Relaxed crystal structures

LiCuO2 (C2/m), relaxed in PBEsol:
{"group": "C2/m", "cell": {"a": 5.751, "b": 2.698, "c": 5.709, "beta": 122.7}, "sites": [["Cu", "2a", 0, 0, 0], ["Li", "2d", 0, 0.5, 0.5], ["O", "4i", 0.3306, 0, 0.7464]]}

LiCuO2 (R-3m), relaxed in PBEsol:
{"group": "R-3m", "cell": {"a": 2.898, "c": 14.155}, "sites": [["Cu", "3a", 0, 0, 0], ["Li", "3b", 0, 0, 0.5], ["O", "6c", 0, 0, 0.2568]]}

K2CuO3 (Cmcm), relaxed in r2SCAN:
{"group": "Cmcm", "cell": {"a": 12.046, "b": 6.17, "c": 5.702}, "sites": [["K", "8g", 0.1497, 0.259, 0.25], ["Cu", "4c", 0, 0.8119, 0.25], ["O", "4a", 0, 0, 0], ["O", "8g", 0.1314, 0.6918, 0.25]]}

K2CuO3 (Cmc21), relaxed in r2SCAN:
{"group": "Cmc2_1", "cell": {"a": 11.867, "b": 6.89, "c": 5.389}, "sites": [["K", "8b", 0.1586, 0.3283, 0.93], ["Cu", "4a", 0, 0.1521, 0.4604], ["O", "8b", 0.127, 0.2864, 0.4224], ["O", "4a", 0, 0.0859, 0.8075]]}

LiCuO2 (P3m1), relaxed in r2SCAN:
{"group": "P3m1", "cell": {"a": 2.919, "c": 5.031}, "sites": [["Cu", "1a", 0, 0, 0], ["O", "1b", "1/3", "2/3", 0.2267], ["O", "1c", "2/3", "1/3", 0.8023], ["Li", "1c", "2/3", "1/3", 0.4323]]}

LiCuO2 (P3m1), relaxed in r2SCAN:
{"group": "P3m1", "cell": {"a": 2.896, "c": 19.27}, "sites": [["Cu", "1a", 0, 0, 0], ["O", "1b", "1/3", "2/3", 0.0571], ["Li", "1c", "2/3", "1/3", 0.1213], ["O", "1a", 0, 0, 0.1904], ["Cu", "1b", "1/3", "2/3", 0.2459], ["O", "1c", "2/3", "1/3", 0.3027], ["Li", "1a", 0, 0, 0.3668], ["O", "1b", "1/3", "2/3", 0.4359], ["Cu", "1c", "2/3", "1/3", 0.4915], ["O", "1a", 0, 0, 0.5483], ["Li", "1b", "1/3", "2/3", 0.612], ["O", "1c", "2/3", "1/3", 0.6818], ["Cu", "1a", 0, 0, 0.7371], ["O", "1b", "1/3", "2/3", 0.7953], ["Li", "1c", "2/3", "1/3", 0.8528], ["O", "1c", "2/3", "1/3", 0.9471]]}

Cu2MgO4 (Imma), relaxed in r2SCAN:
{"group": "Imma", "cell": {"a": 5.844, "b": 5.912, "c": 8.08}, "sites": [["Cu", "4a", 0, 0, 0], ["Cu", "4d", 0.25, 0.25, 0.75], ["Mg", "4b", 0, 0, 0.5], ["O", "8h", 0, 0.97, 0.2444], ["O", "8i", 0.2431, 0.25, -0.0071]]}
